Relaxed surfaces of WO3 (P6/m)

Miller indices refer to the conventional cell with roughly a = 10.2 Å, c = 3.8 Å. A slab's termination, or an adsorbate's site, needn't be the most stable one. Unless it was free, the lattice is the bulk crystal's, which may come from another functional.

A (10-10) slab (72 O and 24 W atoms), relaxed in PBEsol:
96
Lattice="7.5285 0 0 0 10.2487 0 0 0 32.5756" pbc="T T F"
O 0 7.394 7.319
O 3.764 2.68 7.416
O 0 5.109 8.857
O 3.764 5.103 8.916
W 0 6.953 8.956
W 3.764 3.075 9.066
O 1.952 7.048 9.141
O 5.576 7.048 9.141
O 1.82 3.262 9.184
O 5.708 3.262 9.184
W 3.764 6.81 9.546
W 0 3.25 9.63
O 0 8.78 9.824
O 0 1.445 9.886
O 3.764 1.421 9.865
O 3.764 8.804 9.874
O 1.876 0.051 11.102
O 5.652 0.051 11.102
W 0 10.06 11.118
W 3.764 10.12 11.14
O 3.764 3.816 11.206
O 0 6.425 11.156
O 3.764 6.468 11.247
O 0 3.772 11.282
O 0 1.348 12.571
O 3.764 1.289 12.609
W 3.764 4.855 12.636
O 1.88 5.142 12.638
O 5.648 5.142 12.638
W 0 5.423 12.611
O 0 8.994 12.551
O 3.764 8.973 12.557
O 0 3.788 13.872
O 3.764 6.495 13.872
O 0 6.649 13.907
O 3.764 3.658 13.951
W 0 2.029 14.228
W 3.764 1.667 14.378
O 1.879 8.396 14.373
O 5.65 8.396 14.373
O 1.883 1.893 14.46
O 5.646 1.893 14.46
W 3.764 8.189 14.463
W 0 8.537 14.61
O 0 0.051 14.852
O 3.764 10.199 14.87
O 3.764 7.942 16.245
O 0 2.26 16.257
O 3.764 2.307 16.33
O 0 7.988 16.319
O 3.764 0.05 17.705
O 0 10.198 17.724
W 0 1.712 17.966
W 3.764 2.059 18.113
O 1.883 8.355 18.116
O 5.646 8.355 18.116
O 1.879 1.853 18.203
O 5.65 1.853 18.203
W 3.764 8.582 18.197
W 0 8.22 18.347
O 3.764 6.59 18.625
O 0 3.6 18.669
O 3.764 3.754 18.704
O 0 6.461 18.703
O 1.88 5.106 19.938
O 5.648 5.106 19.938
W 3.764 5.394 19.94
O 0 1.254 20.025
O 3.764 1.276 20.018
W 0 4.826 19.964
O 0 8.901 20.004
O 3.764 8.959 19.967
O 3.764 3.781 21.329
O 0 6.477 21.293
W 3.764 0.129 21.435
O 0 3.824 21.419
O 3.764 6.432 21.37
W 0 0.188 21.458
O 1.876 10.198 21.473
O 5.652 10.198 21.473
O 3.764 1.445 22.702
O 0 8.804 22.69
O 3.764 8.828 22.71
O 0 1.468 22.752
W 0 6.998 22.946
W 3.764 3.439 23.03
O 1.952 3.201 23.435
O 5.576 3.201 23.435
O 1.82 6.986 23.391
O 5.708 6.986 23.391
W 3.764 7.174 23.51
W 0 3.296 23.619
O 0 5.139 23.718
O 3.764 5.145 23.659
O 3.764 7.568 25.16
O 0 2.855 25.257

A (10-10) slab (108 O and 36 W atoms), relaxed in PBEsol:
144
Lattice="7.5285 0 0 0 10.2487 0 0 0 41.4512" pbc="T T F"
O 0 7.414 7.309
O 3.764 2.68 7.405
O 0 5.125 8.85
O 3.764 5.107 8.904
W 0 6.971 8.946
W 3.764 3.069 9.056
O 1.952 7.056 9.127
O 5.577 7.056 9.127
O 1.82 3.271 9.177
O 5.709 3.271 9.177
W 3.764 6.811 9.529
W 0 3.27 9.623
O 0 8.793 9.821
O 3.764 8.806 9.85
O 3.764 1.423 9.85
O 0 1.462 9.889
O 1.877 0.053 11.091
O 5.651 0.053 11.091
O 0 6.446 11.15
W 0 10.081 11.11
W 3.764 10.103 11.132
O 3.764 3.833 11.201
O 3.764 6.479 11.233
O 0 3.798 11.274
O 3.764 8.972 12.547
O 3.764 1.297 12.577
O 0 1.369 12.562
W 3.764 4.878 12.625
O 1.881 5.169 12.634
O 5.647 5.169 12.634
W 0 5.449 12.607
O 0 9.023 12.556
O 3.764 3.673 13.937
O 0 3.814 13.863
O 3.764 6.521 13.876
O 0 6.679 13.901
W 0 2.054 14.218
W 3.764 1.682 14.339
O 1.883 1.911 14.432
O 5.646 1.911 14.432
O 1.882 8.42 14.392
O 5.647 8.42 14.392
W 3.764 8.203 14.503
W 0 8.568 14.603
O 0 0.082 14.854
O 3.764 10.211 14.852
O 0 2.317 16.252
O 3.764 2.265 16.285
O 3.764 7.913 16.279
O 0 8.026 16.32
O 0 0.018 17.739
O 3.764 10.245 17.735
W 0 1.792 17.971
W 3.764 1.773 18.012
O 1.884 8.364 18.113
O 5.645 8.364 18.113
O 1.881 1.911 18.189
O 5.648 1.911 18.189
W 0 8.266 18.335
W 3.764 8.271 18.321
O 0 3.682 18.725
O 3.764 3.68 18.733
O 0 6.517 18.754
O 3.764 6.515 18.751
O 0 1.314 20.013
O 3.764 1.294 20.015
W 0 4.916 20.037
W 3.764 4.935 20.02
O 1.881 5.162 20.014
O 5.647 5.162 20.014
O 0 8.938 19.995
O 3.764 8.925 19.988
W 0 0.209 21.415
W 3.764 0.189 21.431
O 0 3.811 21.438
O 3.764 3.83 21.436
O 1.881 10.211 21.437
O 5.647 10.211 21.437
O 0 6.435 21.456
O 3.764 6.448 21.463
O 0 1.443 22.726
O 3.764 1.445 22.718
O 0 8.856 22.697
O 3.764 8.858 22.7
W 0 7.107 23.116
W 3.764 7.102 23.13
O 1.881 3.213 23.263
O 5.648 3.213 23.263
O 1.884 7.009 23.339
O 5.645 7.009 23.339
W 3.764 3.351 23.439
W 0 3.333 23.48
O 0 5.106 23.712
O 3.764 5.128 23.716
O 0 7.347 25.131
O 0 2.808 25.199
O 3.764 2.859 25.167
O 3.764 7.46 25.172
O 0 5.042 26.597
O 3.764 5.162 26.6
W 0 6.805 26.848
W 3.764 7.171 26.948
O 1.883 3.214 27.019
O 5.646 3.214 27.019
W 3.764 3.443 27.113
O 1.882 6.953 27.059
O 5.647 6.953 27.059
W 0 3.07 27.233
O 3.764 1.452 27.515
O 0 1.31 27.588
O 0 8.694 27.55
O 3.764 8.852 27.575
W 3.764 0.246 28.826
W 0 9.924 28.844
O 1.881 10.204 28.817
O 5.647 10.204 28.817
O 0 3.756 28.889
O 3.764 3.828 28.874
O 0 6.35 28.895
O 3.764 6.401 28.904
O 0 1.326 30.177
O 3.764 1.291 30.25
O 3.764 8.894 30.218
W 0 5.292 30.341
W 3.764 5.27 30.319
O 0 8.927 30.302
O 1.877 5.071 30.36
O 5.651 5.071 30.36
O 0 3.663 31.562
O 3.764 3.702 31.601
O 0 6.58 31.631
O 3.764 6.567 31.601
W 0 1.854 31.828
W 3.764 8.562 31.922
O 1.82 1.853 32.274
O 5.709 1.853 32.274
O 1.952 8.317 32.324
O 5.577 8.317 32.324
W 3.764 2.055 32.395
O 3.764 0.017 32.547
W 0 8.402 32.505
O 0 0 32.601
O 3.764 2.444 34.047
O 0 7.959 34.142

A (0001) slab (54 O and 18 W atoms), relaxed in PBEsol with the first 30 atoms held:
72
Lattice="10.2487 0 0 -5.1244 8.8756 0 0 0 26.0327" pbc="T T F"
O 3.236 1.848 11.134
O 7.03 1.878 11.134
O 0.017 3.726 11.134
O 5.107 5.149 11.134
O -1.906 6.998 11.134
O 1.889 7.028 11.134
O 2.84 0.042 13.016
O 5.124 1.446 13.016
W 6.899 1.686 13.016
W 3.135 2.058 13.016
O 8.792 2.438 13.016
O 1.383 2.48 13.016
W -0.215 3.744 13.016
O 3.815 3.715 13.016
O 6.434 3.714 13.016
W 5.339 5.132 13.016
O -1.31 5.161 13.016
O 1.309 5.161 13.016
O -3.668 6.437 13.016
O 3.741 6.395 13.016
W 1.99 6.818 13.016
W -1.775 7.19 13.016
O 0 7.429 13.016
O 2.285 8.833 13.016
O 3.236 1.848 14.898
O 7.03 1.878 14.898
O 0.017 3.726 14.898
O 5.107 5.149 14.898
O -1.906 6.998 14.898
O 1.889 7.028 14.898
O 3.211 1.824 7.325
O 7.048 1.837 7.313
O -1.843 7.02 7.322
O 1.256 5.206 8.94
W 3.217 1.765 9.033
W 6.909 1.926 9.01
O 3.648 6.334 8.986
O 6.442 6.326 9.04
W -1.995 6.942 9.021
O -1.359 2.58 9.069
O 1.393 2.557 9.11
O 6.348 3.752 9.064
O 2.264 8.766 9.057
O 5.12 1.453 9.192
O 3.854 3.706 9.153
O -1.261 5.165 9.158
O 0.023 7.423 9.191
O -2.325 8.83 9.237
W -0.003 3.757 9.363
W 5.009 5.095 9.367
W 1.769 7.036 9.362
W 7.017 1.933 16.669
W 3.292 1.955 16.671
W -1.815 7.048 16.666
O 3.805 3.684 16.829
O 1.314 5.191 16.847
O 3.732 6.457 16.799
O 7.329 0.107 16.936
O 6.398 3.686 16.877
O -0.027 7.396 16.884
O 1.539 2.423 16.976
O 8.717 2.478 16.961
W 0.058 3.855 17.02
O -1.294 5.246 16.956
W 5.171 5.211 17.005
O -3.604 6.444 16.987
W 1.951 7.033 17.011
O -2.192 8.865 17.04
O 5.112 1.517 17.095
O 0.027 3.706 18.718
O 5.046 5.106 18.704
O 1.916 7.038 18.718

A (11-21) slab (72 O and 24 W atoms), relaxed in PBEsol with the first 40 atoms held:
96
Lattice="10.9181 0 0 -3.5124 10.3377 0 0 0 28.2705" pbc="T T F"
O 3.963 1.346 11.756
O -0.069 4.162 11.799
O 8.635 5.675 11.843
O 2.596 10.002 11.843
O 4.984 3.732 12.23
O 1.963 5.914 12.22
W 0.93 10.11 12.491
O 6.177 6.138 12.618
O 3.825 7.823 12.619
W 9.072 3.851 12.746
O 8.038 8.047 13.017
O 5.017 10.229 13.007
O 7.406 3.959 13.394
O 1.366 8.286 13.394
O -0.847 9.799 13.437
O 9.55 2.277 13.481
W 5.538 4.836 13.669
W 2.394 6.875 13.796
O 3.894 5.508 13.971
O 4.968 0.536 14.146
O -1.074 4.899 14.125
O 7.405 10.264 14.3
W -2.013 8.897 14.474
W 9.273 0.599 14.601
O 5.261 3.157 14.79
O 1.228 5.974 14.833
O 7.406 1.476 14.877
O -0.985 7.487 14.877
O 6.282 5.544 15.264
O 3.261 7.725 15.253
W 5.74 1.584 15.525
O 7.474 7.95 15.652
O 5.123 9.634 15.652
W -0.549 5.663 15.779
O 9.828 1.703 16.041
O -1.582 9.859 16.051
O 8.703 5.771 16.427
O 2.664 10.097 16.427
O 3.963 1.272 16.471
O -0.07 4.089 16.514
O 2.527 7.746 7.006
O 6.811 4.939 7.326
O 4.73 6.773 8.031
O -0.945 8.468 8.16
O 8.129 2.288 8.286
W 5.849 5.498 8.613
W 2.915 7.411 8.632
O 2.327 5.813 9.222
O 3.476 1.841 9.252
O 0.586 3.713 9.287
O 4.862 4.18 9.35
O 1.443 8.27 9.355
W -0.384 8.055 9.713
W 7.776 1.97 9.921
O 6.891 6.178 9.908
O 3.894 8.476 9.894
O -0.088 6.266 10.003
O 6.01 2.044 10.204
O 8.431 0.377 10.403
W 4.141 2.78 10.514
W 1.077 4.767 10.529
O -2.175 7.973 10.463
O 2.652 3.748 10.937
O 8.555 3.225 10.982
O -0.015 9.291 11.083
O 6.124 8.392 11.289
W 7.582 7.082 11.544
W 4.484 9.102 11.571
W 6.815 6.67 16.7
W 3.717 8.69 16.727
O 5.176 7.381 16.982
O 0.396 6.482 17.188
O 1.242 1.687 17.334
O 6.257 2.21 17.288
W 2.817 0.667 17.741
W -0.248 2.655 17.756
O 2.556 7.799 17.808
O 6.381 5.058 17.868
O 8.801 3.391 18.067
W 7.035 3.465 18.349
O 0.469 9.506 18.267
O 7.405 7.297 18.376
O 4.408 9.595 18.363
W 0.765 7.717 18.557
O 9.95 1.255 18.921
O -1.062 7.503 18.915
O 3.307 1.722 18.984
O 0.417 3.594 19.019
O -1.946 9.959 19.048
W -2.534 8.361 19.638
W 5.45 10.274 19.657
O 6.682 3.147 19.984
O 1.326 7.305 20.11
O 6.569 8.999 20.24
O 8 0.496 20.944
O -2.146 8.026 21.264

A (0001) slab (54 O and 18 W atoms), relaxed in PBEsol with the first 30 atoms held:
72
Lattice="10.2487 0 0 -5.1244 8.8756 0 0 0 26.0327" pbc="T T F"
O 3.236 1.848 11.134
O 7.03 1.878 11.134
O 0.017 3.726 11.134
O 5.107 5.149 11.134
O -1.906 6.998 11.134
O 1.889 7.028 11.134
O 2.84 0.042 13.016
O 5.124 1.446 13.016
W 6.899 1.686 13.016
W 3.135 2.058 13.016
O 8.792 2.438 13.016
O 1.383 2.48 13.016
W -0.215 3.744 13.016
O 3.815 3.715 13.016
O 6.434 3.714 13.016
W 5.339 5.132 13.016
O -1.31 5.161 13.016
O 1.309 5.161 13.016
O -3.668 6.437 13.016
O 3.741 6.395 13.016
W 1.99 6.818 13.016
W -1.775 7.19 13.016
O 0 7.429 13.016
O 2.285 8.833 13.016
O 3.236 1.848 14.898
O 7.03 1.878 14.898
O 0.017 3.726 14.898
O 5.107 5.149 14.898
O -1.906 6.998 14.898
O 1.889 7.028 14.898
O 0.012 3.681 7.318
O -1.943 7.024 7.318
O 1.93 7.046 7.318
O 5.105 1.495 9.012
O 3.867 3.707 9.012
O 6.402 3.673 9.012
W 0.1 3.797 9.019
W -1.886 6.89 9.019
W 1.786 7.063 9.019
O 2.859 0.059 9.114
O 7.319 0.14 9.066
O 8.768 2.447 9.114
O 1.586 2.467 9.066
O 6.468 6.269 9.066
O 3.746 6.37 9.114
O -1.27 5.152 9.178
O 1.298 5.2 9.178
O -0.028 7.4 9.178
W 3.288 1.797 9.364
W 7.048 1.949 9.364
W 5.037 5.129 9.364
W 0.088 3.747 16.669
W -1.924 6.927 16.669
W 1.836 7.078 16.669
O 5.152 1.476 16.854
O 1.379 2.506 16.919
O 3.827 3.676 16.854
O 6.395 3.724 16.854
O -3.644 6.429 16.919
O 2.265 8.817 16.919
W 3.339 1.812 17.013
W 7.01 1.985 17.013
O -1.344 2.607 16.967
W 5.024 5.078 17.013
O -1.277 5.202 17.02
O 1.258 5.168 17.02
O 3.539 6.408 16.967
O 0.02 7.381 17.02
O -2.195 8.736 16.967
O 3.194 1.83 18.715
O 7.067 1.851 18.715
O 5.112 5.195 18.715

A (31-40) slab (90 O and 30 W atoms), relaxed in PBEsol:
120
Lattice="3.7642 0 0 0 36.9522 0 0 0 30.956" pbc="T T F"
O 0 7.205 7.407
O 0 35.023 7.617
O 1.882 2.705 8.113
O 0 4.554 8.232
O 0 0.816 8.37
W 0 2.63 8.544
W 0 6.331 8.863
W 0 35.849 9.099
O 1.882 6.326 9.17
O 1.882 36.109 9.273
O 0 17.004 9.783
O 0 7.947 10.156
O 0 2.737 10.265
O 0 34.397 10.312
O 0 14.389 10.644
O 1.882 12.587 10.733
O 0 5.329 10.847
O 0 10.721 10.858
O 0 0.073 11.028
W 0 12.532 11.117
W 0 16.171 11.259
O 1.882 16.138 11.568
W 0 8.879 11.686
O 1.882 9.117 11.753
O 1.882 33.312 11.818
O 1.882 3.744 11.954
W 0 4.026 12.023
W 0 33.647 12.106
O 0 26.934 12.173
O 0 17.798 12.458
W 0 0.382 12.758
O 0 2.162 12.841
O 0 7.51 12.848
O 0 12.658 12.833
O 0 35.169 12.92
O 1.882 0.182 12.956
O 0 24.313 12.997
O 1.882 22.525 13.11
O 0 20.657 13.164
O 0 15.21 13.336
O 0 10.027 13.536
W 0 22.453 13.479
O 0 4.918 13.557
W 0 26.081 13.637
O 0 32.568 13.578
W 0 18.76 13.963
O 1.882 19.043 14.009
O 1.882 26.039 13.951
O 1.882 6.536 14.469
O 1.882 13.717 14.555
W 0 13.987 14.599
W 0 6.606 14.695
O 0 0.07 14.766
O 0 27.691 14.849
O 0 17.529 15.216
O 0 22.581 15.199
W 0 10.296 15.306
O 0 8.236 15.421
O 0 12.102 15.368
O 1.882 10.154 15.498
O 1.882 32.484 15.458
O 0 34.401 15.535
O 0 30.535 15.588
W 0 32.341 15.65
O 0 25.108 15.74
O 0 20.056 15.757
O 0 14.946 16.107
O 0 5.615 16.19
W 0 36.031 16.261
W 0 28.65 16.357
O 1.882 28.92 16.401
O 1.882 36.101 16.487
O 1.882 23.594 16.947
O 1.882 16.599 17.005
W 0 23.877 16.993
W 0 16.556 17.319
O 0 0.767 17.399
O 0 10.069 17.378
O 0 32.61 17.42
W 0 20.184 17.477
O 0 27.427 17.62
O 1.882 20.112 17.846
O 0 21.98 17.792
O 1.882 5.503 18
O 0 7.468 18.036
O 0 18.324 17.959
O 0 3.523 18.115
O 0 29.979 18.123
O 0 35.127 18.108
W 0 5.303 18.198
O 0 24.84 18.498
O 0 15.703 18.783
W 0 1.659 18.933
W 0 8.99 18.85
O 1.882 1.941 19.002
O 1.882 9.325 19.138
O 1.882 33.52 19.203
W 0 33.758 19.27
O 1.882 26.499 19.388
W 0 26.466 19.697
W 0 30.105 19.839
O 0 5.612 19.928
O 0 0.356 20.109
O 0 31.916 20.098
O 1.882 30.05 20.223
O 0 28.248 20.312
O 0 8.24 20.644
O 0 2.948 20.691
O 0 34.69 20.8
O 0 25.633 21.173
O 1.882 6.528 21.683
O 1.882 36.312 21.786
W 0 6.788 21.857
W 0 36.306 22.093
W 0 3.055 22.412
O 0 4.869 22.586
O 0 1.131 22.724
O 1.882 2.98 22.843
O 0 7.614 23.339
O 0 35.433 23.549

A (10-11) slab (54 O and 18 W atoms), relaxed in PBEsol with the first 28 atoms held:
72
Lattice="10.2487 0 0 5.1244 9.6409 0 0 0 25.1034" pbc="T T F"
O 5.107 5.476 10.541
O 2.84 0.039 10.803
O 12.533 9.602 10.835
O 10.266 4.165 11.097
O 10.249 8.309 11.384
W 8.474 8.089 11.477
W 12.238 7.746 11.622
O 3.236 2.436 11.83
O 7.03 2.464 11.818
O 6.581 7.396 11.771
O 13.99 7.357 11.787
W 5.339 6.194 12.281
O 8.939 6.221 12.269
O 11.558 6.221 12.269
O 3.815 4.89 12.834
O 6.434 4.889 12.834
W 10.034 4.916 12.823
O 8.792 3.714 13.332
O 11.632 3.753 13.316
O 8.343 8.647 13.285
O 12.137 8.674 13.273
W 3.135 3.364 13.481
W 6.899 3.022 13.626
O 5.124 2.801 13.72
O 5.107 6.945 14.007
O 7.409 1.431 14.301
O 2.84 1.509 14.268
O 10.266 5.635 14.562
O 8.821 6.846 6.866
O 11.709 6.879 6.864
O 10.238 2.499 7.643
O 3.884 5.719 7.915
O 6.383 5.676 7.875
W 8.128 6.142 8.247
W 12.38 6.154 8.248
O 3.208 0.921 8.327
O 7.075 0.948 8.325
O 11.519 4.651 8.632
O 8.978 4.651 8.672
W 5.156 4.626 8.983
W 10.258 3.142 9.225
O 3.819 3.437 9.155
O 6.426 3.427 9.259
O 12.18 7.24 9.684
O 8.287 7.252 9.671
W 3.305 1.636 9.878
O 8.837 2.211 9.916
O 1.473 2.254 9.879
W 7.048 1.478 9.954
O 5.135 1.408 10.173
O 5.113 0.061 14.93
W 8.325 9.633 15.15
O 6.536 8.899 15.187
O 13.9 8.857 15.225
W 12.068 9.474 15.226
O 3.193 3.871 15.42
O 7.086 3.859 15.433
O 8.947 7.684 15.844
O 11.554 7.674 15.949
W 5.115 7.968 15.879
W 10.217 6.485 16.12
O 6.395 6.46 16.431
O 3.854 6.459 16.471
O 3.174 0.522 16.778
O 7.041 0.549 16.776
W 2.993 4.956 16.855
W 7.245 4.968 16.856
O 8.99 5.435 17.228
O 11.489 5.392 17.189
O 5.135 8.611 17.461
O 3.664 4.232 18.239
O 6.552 4.264 18.237

A (21-30) slab (72 O and 24 W atoms), relaxed in PBEsol:
96
Lattice="3.7642 0 0 0 27.1155 0 0 0 31.2137" pbc="T T F"
O 0 5.621 7.354
O 0 14.738 7.948
O 0 8.29 8.344
O 1.882 10.193 8.255
O 0 12.024 8.536
W 0 10.082 8.677
W 0 6.316 8.901
O 1.882 6.558 9.098
W 0 13.74 9.322
O 1.882 13.705 9.626
O 0 4.764 9.985
O 0 10.036 10.402
O 0 15.23 10.754
O 0 7.317 10.926
O 0 12.566 11.21
O 0 24.277 11.175
O 1.882 3.549 11.39
W 0 3.859 11.705
O 0 17.925 11.694
O 1.882 19.792 11.742
O 0 21.593 11.795
W 0 19.705 12.117
O 1.882 10.891 12.172
W 0 11.165 12.266
W 0 16.021 12.362
O 1.882 16.251 12.45
O 0 5.304 12.649
W 0 23.312 12.569
W 0 7.472 12.676
O 1.882 7.255 12.855
O 0 9.237 12.916
O 1.882 23.246 12.871
O 0 2.658 13.08
O 0 14.554 13.398
O 0 19.68 13.837
O 0 11.914 13.875
O 0 24.814 13.91
O 0 17 14.303
O 0 22.175 14.56
O 0 6.993 14.651
O 0 0.463 14.901
O 1.882 2.414 14.946
O 1.882 13.442 14.928
W 0 2.256 15.123
O 0 4.316 15.189
W 0 13.492 15.159
W 0 25.635 15.499
O 1.882 20.585 15.647
O 1.882 25.899 15.567
W 0 20.849 15.715
O 0 15.053 16.025
W 0 5.876 16.054
W 0 17.112 16.091
O 1.882 5.926 16.285
O 1.882 16.954 16.267
O 0 18.905 16.312
O 0 12.375 16.562
O 0 24.309 16.654
O 0 2.368 16.911
O 0 7.455 17.339
O 0 21.67 17.303
O 0 26.803 17.377
O 0 4.814 17.815
O 0 16.71 18.134
O 0 10.131 18.297
O 1.882 23.238 18.343
O 1.882 12.113 18.358
W 0 11.896 18.538
O 0 14.064 18.564
W 0 23.172 18.645
O 1.882 3.117 18.764
W 0 3.348 18.851
W 0 8.203 18.948
O 1.882 8.477 19.042
W 0 26.779 19.097
O 0 24.891 19.418
O 0 1.443 19.52
W 0 15.509 19.509
O 1.882 26.692 19.471
O 1.882 15.819 19.824
O 0 6.802 20.003
O 0 22.207 20.038
O 0 12.051 20.288
O 0 4.139 20.46
O 0 9.332 20.812
O 0 14.605 21.229
O 1.882 5.663 21.588
W 0 5.628 21.892
O 1.882 12.81 22.116
W 0 13.052 22.312
W 0 9.286 22.537
O 0 7.344 22.678
O 0 11.079 22.87
O 1.882 9.175 22.959
O 0 4.63 23.265
O 0 13.747 23.859
